Relaxed structures from a DFT study of CH3N(CH3)CH2CN(CH3)CH3 adsorbed on Al/Ni-terminated NiAl(110)

They can include metastable forms and reference structures, such as a clean host or a free molecule. Learned potentials proposed many of the starting structures, and made any amorphous part.

A slab (Al32C6H14N2Ni32), relaxed in rev-vdW-DF2 with the first 32 atoms held:
86
Lattice="9.9787 0 0 -3.3262 9.408 0 0 0 22.5" pbc="T T F"
Ni 0 0 6
Al 2.495 0 6
Ni 4.989 0 6
Al 7.484 0 6
Al -0.832 2.352 6
Ni 1.663 2.352 6
Al 4.158 2.352 6
Ni 6.652 2.352 6
Ni -1.663 4.704 6
Al 0.832 4.704 6
Ni 3.326 4.704 6
Al 5.821 4.704 6
Al -2.495 7.056 6
Ni 0 7.056 6
Al 2.495 7.056 6
Ni 4.989 7.056 6
Al 0.832 1.176 8.037
Ni 3.326 1.176 8.037
Al 5.821 1.176 8.037
Ni 8.316 1.176 8.037
Ni 0 3.528 8.037
Al 2.495 3.528 8.037
Ni 4.989 3.528 8.037
Al 7.484 3.528 8.037
Al -0.832 5.88 8.037
Ni 1.663 5.88 8.037
Al 4.158 5.88 8.037
Ni 6.653 5.88 8.037
Ni -1.663 8.232 8.037
Al 0.832 8.232 8.037
Ni 3.326 8.232 8.037
Al 5.821 8.232 8.037
Ni 9.966 0.016 10.014
Ni 6.667 2.358 10.025
Al 5.822 4.708 10.014
Ni 4.967 7.063 10.016
Al -0.834 9.405 10.012
Ni 1.668 9.395 10.021
Al 7.48 0.006 10.051
Al 4.179 2.34 10.053
Al -0.82 2.378 10.081
Ni 1.683 2.388 10.067
Ni -1.632 4.732 10.082
Al 0.832 4.709 10.06
Ni 3.294 4.674 10.084
Ni -0.023 7.013 10.087
Al 2.466 7.028 10.093
Al 7.465 7.067 10.051
Ni 3.324 1.114 11.937
Ni 5.048 3.556 11.942
Ni 6.596 5.88 11.942
Ni -1.685 8.287 11.938
Ni 8.3 1.167 11.982
Ni 3.335 8.26 11.977
Al 0.805 1.193 12.08
Al 7.506 3.524 12.112
Ni 0.067 3.647 12.093
Ni 1.519 5.777 12.147
Al 4.13 5.906 12.076
Al 0.845 8.22 12.089
Al 5.81 1.187 12.16
Al 5.815 8.239 12.15
Al 2.618 3.436 12.257
Al -0.965 5.98 12.375
C 1.001 4.546 13.643
N 2.188 3.763 14.207
H 1.005 2.031 14.536
H 3.32 5.528 14.508
N -0.88 5.958 14.523
H 0.7 7.354 14.71
H -0.94 8.07 14.707
C 0.06 4.844 14.81
H 7.341 4.795 14.774
H 7.11 6.555 14.91
C 1.835 2.569 15.015
C 3.143 4.566 15.007
H 2.711 1.905 15.07
H -0.545 3.953 15.052
H 4.092 4.015 15.089
C -0.333 7.225 15.064
C 7.783 5.723 15.162
H 0.626 5.102 15.729
H 1.532 2.86 16.036
H 2.747 4.759 16.019
H -0.341 7.191 16.169
H 7.901 5.654 16.258

A slab (Al32C6H14N2Ni32), relaxed in rev-vdW-DF2 with the first 32 atoms held:
86
Lattice="9.9787 0 0 -3.3262 9.408 0 0 0 22.5" pbc="T T F"
Ni 0 0 6
Al 2.495 0 6
Ni 4.989 0 6
Al 7.484 0 6
Al -0.832 2.352 6
Ni 1.663 2.352 6
Al 4.158 2.352 6
Ni 6.652 2.352 6
Ni -1.663 4.704 6
Al 0.832 4.704 6
Ni 3.326 4.704 6
Al 5.821 4.704 6
Al -2.495 7.056 6
Ni 0 7.056 6
Al 2.495 7.056 6
Ni 4.989 7.056 6
Al 0.832 1.176 8.037
Ni 3.326 1.176 8.037
Al 5.821 1.176 8.037
Ni 8.316 1.176 8.037
Ni 0 3.528 8.037
Al 2.495 3.528 8.037
Ni 4.989 3.528 8.037
Al 7.484 3.528 8.037
Al -0.832 5.88 8.037
Ni 1.663 5.88 8.037
Al 4.158 5.88 8.037
Ni 6.653 5.88 8.037
Ni -1.663 8.232 8.037
Al 0.832 8.232 8.037
Ni 3.326 8.232 8.037
Al 5.821 8.232 8.037
Al 7.489 0.013 10.049
Ni 1.664 2.339 10.034
Al -0.828 2.364 10.033
Ni 6.655 2.377 10.008
Al 0.807 4.676 10.007
Al 5.803 4.712 10.041
Ni 8.306 4.704 10.013
Ni 0.007 7.066 10.049
Al -0.83 9.406 10.05
Ni 9.972 0.007 10.052
Al 4.15 2.354 10.051
Ni 3.313 4.727 10.067
Al -2.492 7.071 10.051
Al 2.492 7.055 10.075
Ni 4.997 7.069 10.108
Ni 1.657 9.382 10.062
Ni 8.34 1.241 11.94
Ni 1.543 5.78 11.896
Ni 6.647 5.878 11.923
Ni 3.31 1.154 11.978
Ni -0.014 3.526 11.975
Ni 4.971 3.545 11.976
Ni -1.639 8.26 11.986
Ni 3.241 8.325 11.974
Al 5.808 1.227 12.07
Al -0.88 5.882 12.123
Al 0.831 1.182 12.178
Al 2.484 3.51 12.162
Al 7.469 3.545 12.154
Al 4.123 5.89 12.235
Al 5.837 8.246 12.281
Al 0.832 8.213 12.408
C 3.754 7.372 13.623
N 5.057 7.912 14.199
H 7.826 0.539 14.351
H 5.91 5.989 14.462
H 2.248 6.086 14.463
N 1.366 7.965 14.533
C 2.629 7.111 14.622
H 5.711 0.407 14.656
H 0.121 6.279 14.848
H 3.971 0.484 15.018
C 5.777 6.919 15.034
C 4.959 9.166 14.976
C 1.558 9.292 15.149
H -0.647 7.862 15.163
H 9.299 0.09 15.251
C 0.279 7.281 15.271
H 6.767 7.319 15.298
H 2.976 7.169 15.675
H 4.372 9.018 15.899
H 5.213 6.705 15.959
H 1.784 9.186 16.227
H 0.535 7.188 16.342

A slab (Al32C6H14N2Ni32), relaxed in rev-vdW-DF2 with the first 32 atoms held:
86
Lattice="9.9787 0 0 -3.3262 9.408 0 0 0 22.5" pbc="T T F"
Ni 0 0 6
Al 2.495 0 6
Ni 4.989 0 6
Al 7.484 0 6
Al -0.832 2.352 6
Ni 1.663 2.352 6
Al 4.158 2.352 6
Ni 6.652 2.352 6
Ni -1.663 4.704 6
Al 0.832 4.704 6
Ni 3.326 4.704 6
Al 5.821 4.704 6
Al -2.495 7.056 6
Ni 0 7.056 6
Al 2.495 7.056 6
Ni 4.989 7.056 6
Al 0.832 1.176 8.037
Ni 3.326 1.176 8.037
Al 5.821 1.176 8.037
Ni 8.316 1.176 8.037
Ni 0 3.528 8.037
Al 2.495 3.528 8.037
Ni 4.989 3.528 8.037
Al 7.484 3.528 8.037
Al -0.832 5.88 8.037
Ni 1.663 5.88 8.037
Al 4.158 5.88 8.037
Ni 6.653 5.88 8.037
Ni -1.663 8.232 8.037
Al 0.832 8.232 8.037
Ni 3.326 8.232 8.037
Al 5.821 8.232 8.037
Ni -0.001 0.011 10.003
Al 2.501 0.008 10.035
Ni 1.664 2.349 10.017
Al 9.144 2.343 10.03
Al 4.163 2.354 10.037
Ni 6.661 2.354 10.014
Ni -1.649 4.702 10.048
Ni 3.3 4.72 10.037
Al 5.824 4.693 10.04
Al 7.485 7.047 10.034
Ni 4.989 7.058 10.035
Al 0.83 4.712 10.074
Ni -0.001 7.057 10.098
Al 2.508 7.08 10.114
Ni 1.664 9.373 10.082
Al 4.15 9.386 10.096
Ni -0.016 3.465 11.945
Ni -1.671 8.246 11.904
Ni 3.351 1.179 11.962
Ni 8.351 1.201 11.979
Ni 5.006 3.507 11.975
Ni 1.761 5.816 12.044
Ni 6.656 5.866 11.96
Al 5.849 1.2 12.083
Al 2.514 3.49 12.129
Al 4.215 5.835 12.083
Al 5.88 8.244 12.097
Al 0.857 1.164 12.152
Al 7.486 3.523 12.165
Al -0.852 5.86 12.249
Al 0.81 8.245 12.216
Ni 3.424 8.248 12.176
C 1.094 6.823 13.644
N -0.192 6.222 14.173
H 0.613 4.277 14.4
H -1.195 8.076 14.383
N 3.113 8.068 14.461
H 4.89 0.107 14.621
C 2.158 6.955 14.724
H 6.553 0.751 14.776
H 2.755 6.032 14.822
H 4.843 6.875 14.773
C -0.005 4.985 14.971
C -1.006 7.169 14.975
H 5.08 8.635 14.979
C 2.566 9.317 15.03
H -0.988 4.526 15.159
H -1.97 6.695 15.217
C 4.387 7.799 15.157
H 1.698 7.132 15.723
H 0.477 5.209 15.938
H -0.485 7.435 15.912
H 2.493 9.235 16.133
H 4.222 7.695 16.249

A slab (Al32C6H14N2Ni32), relaxed in rev-vdW-DF2 with the first 32 atoms held:
86
Lattice="9.9787 0 0 -3.3262 9.408 0 0 0 22.5" pbc="T T F"
Ni 0 0 6
Al 2.495 0 6
Ni 4.989 0 6
Al 7.484 0 6
Al -0.832 2.352 6
Ni 1.663 2.352 6
Al 4.158 2.352 6
Ni 6.652 2.352 6
Ni -1.663 4.704 6
Al 0.832 4.704 6
Ni 3.326 4.704 6
Al 5.821 4.704 6
Al -2.495 7.056 6
Ni 0 7.056 6
Al 2.495 7.056 6
Ni 4.989 7.056 6
Al 0.832 1.176 8.037
Ni 3.326 1.176 8.037
Al 5.821 1.176 8.037
Ni 8.316 1.176 8.037
Ni 0 3.528 8.037
Al 2.495 3.528 8.037
Ni 4.989 3.528 8.037
Al 7.484 3.528 8.037
Al -0.832 5.88 8.037
Ni 1.663 5.88 8.037
Al 4.158 5.88 8.037
Ni 6.653 5.88 8.037
Ni -1.663 8.232 8.037
Al 0.832 8.232 8.037
Ni 3.326 8.232 8.037
Al 5.821 8.232 8.037
Al 2.481 0.002 10.041
Al -0.829 2.351 10.039
Ni 1.656 2.356 10.013
Al 4.165 2.355 10.025
Ni -1.655 4.698 10.01
Ni 3.324 4.708 10.039
Al 5.841 4.698 10.036
Al -2.493 7.054 10.032
Ni 4.976 7.072 10.024
Ni 6.647 9.406 10.023
Ni 6.65 2.325 10.051
Al 0.849 4.722 10.089
Al 2.478 7.041 10.082
Ni 0.036 7.084 10.095
Ni 1.661 9.406 10.105
Al 4.141 9.396 10.096
Ni 3.324 1.212 11.914
Ni 8.349 1.201 11.966
Ni -0.01 3.498 11.976
Ni 5.006 3.503 11.95
Ni 6.693 5.881 11.967
Ni -1.688 8.21 11.963
Al 2.5 3.491 12.118
Al 7.492 3.534 12.129
Ni 1.731 5.804 12.141
Al 4.26 5.82 12.056
Al -0.833 5.85 12.08
Ni 3.351 8.078 12.061
Al 5.825 8.233 12.145
Al 0.843 1.163 12.15
Al 0.757 8.323 12.223
Al 5.849 1.177 12.323
C 2.115 7.924 13.658
N 1.889 6.523 14.152
N 5.765 0.877 14.484
H 3.963 6.149 14.469
H -0.186 6.863 14.468
H 3.654 0.684 14.591
H 7.801 1.411 14.729
H 4.269 2.347 14.748
C 2.651 8.831 14.76
H 3.736 8.689 14.902
C 4.453 1.301 15.027
H 6.632 2.736 15
C 2.994 5.963 14.96
C 0.665 6.388 14.975
H 2.854 4.878 15.071
H 0.448 5.319 15.122
C 6.822 1.664 15.16
H 2.171 8.608 15.737
H 3.028 6.421 15.967
H 0.793 6.868 15.965
H 4.454 1.195 16.128
H 6.818 1.45 16.244
